Relaxed structures from a DFT study of H2O adsorbed on Pt(111), with a quarter layer of O in fcc hollows (2×2)

They can include metastable forms and reference structures, such as a clean host or a free molecule. Learned potentials proposed many of the starting structures, and made any amorphous part.

A slab (H2O5Pt64), relaxed in r2SCAN+rVV10 with the first 32 atoms held:
71
Lattice="11.1024 0 0 -5.5512 9.615 0 0 0 25" pbc="T T F"
Pt 0 1.603 5
Pt 2.776 1.603 5
Pt 5.551 1.603 5
Pt 8.327 1.603 5
Pt -1.388 4.006 5
Pt 1.388 4.006 5
Pt 4.163 4.006 5
Pt 6.939 4.006 5
Pt -2.776 6.41 5
Pt 0 6.41 5
Pt 2.776 6.41 5
Pt 5.551 6.41 5
Pt -4.163 8.814 5
Pt -1.388 8.814 5
Pt 1.388 8.814 5
Pt 4.163 8.814 5
Pt 1.388 0.801 7.266
Pt 4.163 0.801 7.266
Pt 6.939 0.801 7.266
Pt 9.715 0.801 7.266
Pt 0 3.205 7.266
Pt 2.776 3.205 7.266
Pt 5.551 3.205 7.266
Pt 8.327 3.205 7.266
Pt -1.388 5.609 7.266
Pt 1.388 5.609 7.266
Pt 4.163 5.609 7.266
Pt 6.939 5.609 7.266
Pt -2.776 8.012 7.266
Pt 0 8.012 7.266
Pt 2.776 8.012 7.266
Pt 5.551 8.012 7.266
Pt -1.345 2.386 9.504
Pt 4.203 2.38 9.498
Pt -2.737 4.787 9.512
Pt 0.034 4.78 9.514
Pt 2.806 4.794 9.506
Pt 5.593 4.792 9.492
Pt -4.123 7.185 9.496
Pt 1.431 7.182 9.497
Pt -5.518 9.597 9.505
Pt -2.731 9.593 9.5
Pt 0.035 9.595 9.507
Pt 2.824 9.591 9.492
Pt 1.438 2.379 9.619
Pt 6.976 2.376 9.614
Pt -1.34 7.192 9.619
Pt 4.21 7.189 9.63
Pt 4.226 3.979 11.735
Pt -4.102 8.78 11.737
Pt 1.455 8.78 11.735
Pt 8.323 1.589 11.823
Pt 6.978 3.915 11.838
Pt -1.316 3.976 11.78
Pt 0.019 6.422 11.848
Pt 0.117 1.597 11.852
Pt 2.79 1.598 11.852
Pt 5.649 1.599 11.865
Pt 1.461 3.918 11.866
Pt -2.668 6.422 11.851
Pt 2.889 6.415 11.875
Pt 5.566 6.408 11.86
Pt -1.331 8.729 11.87
Pt 4.222 8.729 11.875
O 4.222 0.77 13.012
O 9.77 0.794 13.009
O 1.449 5.578 13
O 7.02 5.563 13.01
O -1.446 3.906 14.096
H -1.517 2.961 14.297
H -2.316 4.282 14.296

A slab (H2O5Pt64), relaxed in r2SCAN+rVV10 with the first 32 atoms held:
71
Lattice="11.1024 0 0 -5.5512 9.615 0 0 0 25" pbc="T T F"
Pt 0 1.603 5
Pt 2.776 1.603 5
Pt 5.551 1.603 5
Pt 8.327 1.603 5
Pt -1.388 4.006 5
Pt 1.388 4.006 5
Pt 4.163 4.006 5
Pt 6.939 4.006 5
Pt -2.776 6.41 5
Pt 0 6.41 5
Pt 2.776 6.41 5
Pt 5.551 6.41 5
Pt -4.163 8.814 5
Pt -1.388 8.814 5
Pt 1.388 8.814 5
Pt 4.163 8.814 5
Pt 1.388 0.801 7.266
Pt 4.163 0.801 7.266
Pt 6.939 0.801 7.266
Pt 9.715 0.801 7.266
Pt 0 3.205 7.266
Pt 2.776 3.205 7.266
Pt 5.551 3.205 7.266
Pt 8.327 3.205 7.266
Pt -1.388 5.609 7.266
Pt 1.388 5.609 7.266
Pt 4.163 5.609 7.266
Pt 6.939 5.609 7.266
Pt -2.776 8.012 7.266
Pt 0 8.012 7.266
Pt 2.776 8.012 7.266
Pt 5.551 8.012 7.266
Pt -1.345 2.374 9.497
Pt 4.204 2.377 9.496
Pt -2.741 4.788 9.507
Pt 0.048 4.784 9.492
Pt 2.808 4.79 9.505
Pt 5.595 4.786 9.499
Pt -4.124 7.188 9.499
Pt 1.43 7.194 9.504
Pt -5.521 9.601 9.506
Pt -2.734 9.599 9.493
Pt 0.038 9.595 9.513
Pt 2.809 9.587 9.514
Pt 1.434 2.382 9.629
Pt 6.986 2.385 9.619
Pt -1.352 7.184 9.614
Pt 4.213 7.187 9.619
Pt -1.321 3.972 11.734
Pt 4.225 3.973 11.737
Pt -4.101 8.786 11.735
Pt 8.345 1.615 11.848
Pt -0.004 6.396 11.823
Pt -1.349 8.722 11.839
Pt 1.458 8.784 11.78
Pt 0.113 1.608 11.875
Pt 2.789 1.601 11.859
Pt 5.658 1.616 11.852
Pt 1.446 3.922 11.875
Pt 6.995 3.922 11.87
Pt -2.678 6.407 11.866
Pt 2.892 6.404 11.851
Pt 5.565 6.406 11.852
Pt 4.236 8.726 11.865
O 4.243 0.756 13.009
O 9.776 0.771 13
O 1.443 5.603 13.009
O 6.997 5.578 13.012
O 1.328 8.719 14.098
H 1.245 7.776 14.303
H 0.462 9.106 14.293

A slab (H2O5Pt64), relaxed in r2SCAN+rVV10 with the first 32 atoms held:
71
Lattice="11.1024 0 0 -5.5512 9.615 0 0 0 25" pbc="T T F"
Pt 0 1.603 5
Pt 2.776 1.603 5
Pt 5.551 1.603 5
Pt 8.327 1.603 5
Pt -1.388 4.006 5
Pt 1.388 4.006 5
Pt 4.163 4.006 5
Pt 6.939 4.006 5
Pt -2.776 6.41 5
Pt 0 6.41 5
Pt 2.776 6.41 5
Pt 5.551 6.41 5
Pt -4.163 8.814 5
Pt -1.388 8.814 5
Pt 1.388 8.814 5
Pt 4.163 8.814 5
Pt 1.388 0.801 7.266
Pt 4.163 0.801 7.266
Pt 6.939 0.801 7.266
Pt 9.715 0.801 7.266
Pt 0 3.205 7.266
Pt 2.776 3.205 7.266
Pt 5.551 3.205 7.266
Pt 8.327 3.205 7.266
Pt -1.388 5.609 7.266
Pt 1.388 5.609 7.266
Pt 4.163 5.609 7.266
Pt 6.939 5.609 7.266
Pt -2.776 8.012 7.266
Pt 0 8.012 7.266
Pt 2.776 8.012 7.266
Pt 5.551 8.012 7.266
Pt -1.344 2.374 9.5
Pt 4.208 2.374 9.5
Pt -2.74 4.786 9.511
Pt 0.049 4.783 9.501
Pt 2.811 4.787 9.511
Pt 5.599 4.783 9.5
Pt -4.121 7.182 9.499
Pt 1.432 7.181 9.499
Pt -5.517 9.594 9.511
Pt -2.731 9.593 9.498
Pt 0.036 9.594 9.509
Pt 2.824 9.592 9.499
Pt 1.435 2.376 9.619
Pt 6.986 2.376 9.617
Pt -1.343 7.184 9.609
Pt 4.211 7.185 9.617
Pt -1.322 3.967 11.736
Pt 4.23 3.967 11.734
Pt -4.097 8.774 11.735
Pt 1.452 8.775 11.734
Pt 0.01 6.401 11.839
Pt 0.112 1.597 11.872
Pt 2.786 1.593 11.854
Pt 5.665 1.599 11.871
Pt 8.337 1.596 11.853
Pt 1.449 3.903 11.871
Pt 6.998 3.908 11.872
Pt -2.663 6.406 11.867
Pt 2.893 6.408 11.868
Pt 5.563 6.404 11.851
Pt -1.331 8.718 11.855
Pt 4.222 8.718 11.871
O 4.227 0.759 13.001
O 9.776 0.766 13.001
O 1.459 5.569 13.001
O 7.002 5.574 12.997
H 0.5 6.71 14.723
O -0.358 7.15 14.741
H -0.157 8.084 14.859

A slab (H2O5Pt64), relaxed in rev-vdW-DF2 with the first 32 atoms held:
71
Lattice="11.1835 0 0 -5.5917 9.6852 0 0 0 25.1825" pbc="T T F"
Pt 0 1.615 5.036
Pt 2.796 1.615 5.036
Pt 5.591 1.615 5.036
Pt 8.388 1.615 5.036
Pt -1.398 4.035 5.036
Pt 1.398 4.035 5.036
Pt 4.193 4.035 5.036
Pt 6.99 4.035 5.036
Pt -2.796 6.457 5.036
Pt 0 6.457 5.036
Pt 2.796 6.457 5.036
Pt 5.592 6.457 5.036
Pt -4.193 8.878 5.036
Pt -1.398 8.878 5.036
Pt 1.398 8.878 5.036
Pt 4.193 8.878 5.036
Pt 1.398 0.807 7.319
Pt 4.193 0.807 7.319
Pt 6.99 0.807 7.319
Pt 9.786 0.807 7.319
Pt 0 3.228 7.319
Pt 2.796 3.228 7.319
Pt 5.592 3.228 7.319
Pt 8.388 3.228 7.319
Pt -1.398 5.65 7.319
Pt 1.398 5.65 7.319
Pt 4.193 5.65 7.319
Pt 6.99 5.65 7.319
Pt -2.796 8.07 7.319
Pt 0 8.07 7.319
Pt 2.796 8.07 7.319
Pt 5.592 8.07 7.319
Pt -1.372 2.397 9.56
Pt 4.23 2.396 9.56
Pt -2.777 4.827 9.573
Pt 0.032 4.825 9.566
Pt 2.822 4.827 9.575
Pt 5.631 4.825 9.564
Pt 1.43 7.241 9.567
Pt -4.162 7.252 9.581
Pt -5.562 9.666 9.58
Pt -2.767 9.662 9.572
Pt 0.024 9.671 9.572
Pt 2.831 9.668 9.563
Pt 1.431 2.409 9.682
Pt 7.022 2.397 9.697
Pt -1.361 7.239 9.686
Pt 4.225 7.238 9.687
Pt -1.355 4.003 11.815
Pt 4.245 4.002 11.814
Pt 1.446 8.848 11.816
Pt 0.086 1.631 11.919
Pt 2.796 1.629 11.905
Pt 8.386 1.609 11.94
Pt 1.439 3.959 11.945
Pt -2.696 6.445 11.943
Pt 5.581 6.442 11.93
Pt 0 6.453 11.934
Pt 2.885 6.456 11.95
Pt -4.143 8.84 11.863
Pt -1.345 8.788 11.93
Pt 4.226 8.788 11.93
Pt 5.682 1.612 11.954
Pt 7.03 3.943 11.954
O 4.218 0.767 13.105
O 9.855 0.766 13.107
O 1.444 5.62 13.107
O 7.037 5.618 13.095
O -4.142 8.978 14.229
H -4.919 9.538 14.428
H -3.361 9.533 14.427

A slab (H2O5Pt64), relaxed in vdW-DF2 with the first 32 atoms held:
71
Lattice="11.6431 0 0 -5.8215 10.0832 0 0 0 26.2175" pbc="T T F"
Pt 0 1.681 5.243
Pt 2.911 1.681 5.243
Pt 5.821 1.681 5.243
Pt 8.732 1.681 5.243
Pt -1.456 4.201 5.243
Pt 1.456 4.201 5.243
Pt 4.366 4.201 5.243
Pt 7.277 4.201 5.243
Pt -2.911 6.722 5.243
Pt 0 6.722 5.243
Pt 2.911 6.722 5.243
Pt 5.821 6.722 5.243
Pt -4.366 9.243 5.243
Pt -1.456 9.243 5.243
Pt 1.456 9.243 5.243
Pt 4.366 9.243 5.243
Pt 1.456 0.84 7.62
Pt 4.366 0.84 7.62
Pt 7.277 0.84 7.62
Pt 10.188 0.84 7.62
Pt 0 3.361 7.62
Pt 2.911 3.361 7.62
Pt 5.821 3.361 7.62
Pt 8.732 3.361 7.62
Pt -1.456 5.882 7.62
Pt 1.456 5.882 7.62
Pt 4.366 5.882 7.62
Pt 7.277 5.882 7.62
Pt -2.911 8.402 7.62
Pt 0 8.402 7.62
Pt 2.911 8.402 7.62
Pt 5.821 8.402 7.62
Pt -1.421 2.486 9.952
Pt 4.416 2.484 9.952
Pt -2.886 5.022 9.97
Pt 0.044 5.018 9.957
Pt 2.946 5.021 9.971
Pt 5.876 5.019 9.956
Pt -4.323 7.54 9.971
Pt 1.499 7.53 9.959
Pt -5.785 10.058 9.974
Pt -2.87 10.053 9.963
Pt 0.03 10.063 9.97
Pt 2.96 10.062 9.956
Pt 1.503 2.502 10.069
Pt 7.324 2.485 10.087
Pt -1.401 7.527 10.077
Pt 4.409 7.526 10.075
Pt -1.392 4.152 12.292
Pt 4.447 4.151 12.29
Pt -4.287 9.183 12.327
Pt 1.529 9.199 12.296
Pt 0.142 1.704 12.434
Pt 2.899 1.702 12.422
Pt 5.971 1.681 12.492
Pt 8.715 1.679 12.481
Pt 7.341 4.049 12.486
Pt 1.519 4.073 12.469
Pt -2.75 6.715 12.475
Pt -0.01 6.723 12.461
Pt 3.056 6.726 12.477
Pt 5.797 6.713 12.454
Pt -1.379 9.096 12.461
Pt 4.422 9.096 12.452
O 4.409 0.788 13.534
O 10.284 0.783 13.534
O 1.525 5.836 13.544
O 7.346 5.835 13.523
O -4.327 9.333 14.909
H -5.111 9.873 15.114
H -3.563 9.888 15.143

A slab (H2O5Pt64), relaxed in RPBE with the first 32 atoms held:
71
Lattice="11.2922 0 0 -5.6461 9.7794 0 0 0 25.4275" pbc="T T F"
Pt 0 1.63 5.085
Pt 2.824 1.63 5.085
Pt 5.646 1.63 5.085
Pt 8.469 1.63 5.085
Pt -1.412 4.074 5.085
Pt 1.412 4.074 5.085
Pt 4.234 4.074 5.085
Pt 7.058 4.074 5.085
Pt -2.824 6.52 5.085
Pt 0 6.52 5.085
Pt 2.823 6.52 5.085
Pt 5.646 6.52 5.085
Pt -4.234 8.965 5.085
Pt -1.412 8.965 5.085
Pt 1.412 8.965 5.085
Pt 4.234 8.965 5.085
Pt 1.412 0.815 7.39
Pt 4.234 0.815 7.39
Pt 7.058 0.815 7.39
Pt 9.881 0.815 7.39
Pt 0 3.26 7.39
Pt 2.823 3.26 7.39
Pt 5.646 3.26 7.39
Pt 8.469 3.26 7.39
Pt -1.412 5.705 7.39
Pt 1.412 5.705 7.39
Pt 4.234 5.705 7.39
Pt 7.058 5.705 7.39
Pt -2.824 8.149 7.39
Pt 0 8.149 7.39
Pt 2.823 8.149 7.39
Pt 5.646 8.149 7.39
Pt -1.382 2.42 9.651
Pt 4.269 2.42 9.651
Pt -2.802 4.876 9.663
Pt 0.034 4.872 9.655
Pt 2.848 4.875 9.665
Pt 5.685 4.873 9.653
Pt -4.202 7.32 9.668
Pt 1.444 7.311 9.656
Pt -5.615 9.76 9.672
Pt -2.794 9.757 9.664
Pt 0.023 9.765 9.662
Pt 2.86 9.763 9.652
Pt 1.446 2.429 9.784
Pt 7.091 2.422 9.792
Pt -1.374 7.311 9.786
Pt 4.267 7.311 9.787
Pt -1.365 4.044 11.921
Pt 4.286 4.043 11.92
Pt 1.461 8.935 11.921
Pt 0.09 1.645 12.048
Pt 2.822 1.642 12.035
Pt 5.637 6.512 12.05
Pt -4.183 8.932 11.975
Pt 5.741 1.632 12.071
Pt 8.464 1.629 12.056
Pt 1.453 3.994 12.068
Pt 7.099 3.983 12.071
Pt -2.723 6.515 12.064
Pt -0.002 6.518 12.055
Pt 2.916 6.522 12.07
Pt -1.361 8.874 12.055
Pt 4.27 8.874 12.055
O 4.271 0.781 13.225
O 9.939 0.78 13.225
O 1.459 5.676 13.228
O 7.106 5.673 13.215
O -4.197 9.031 14.616
H -4.962 9.607 14.791
H -3.423 9.591 14.803
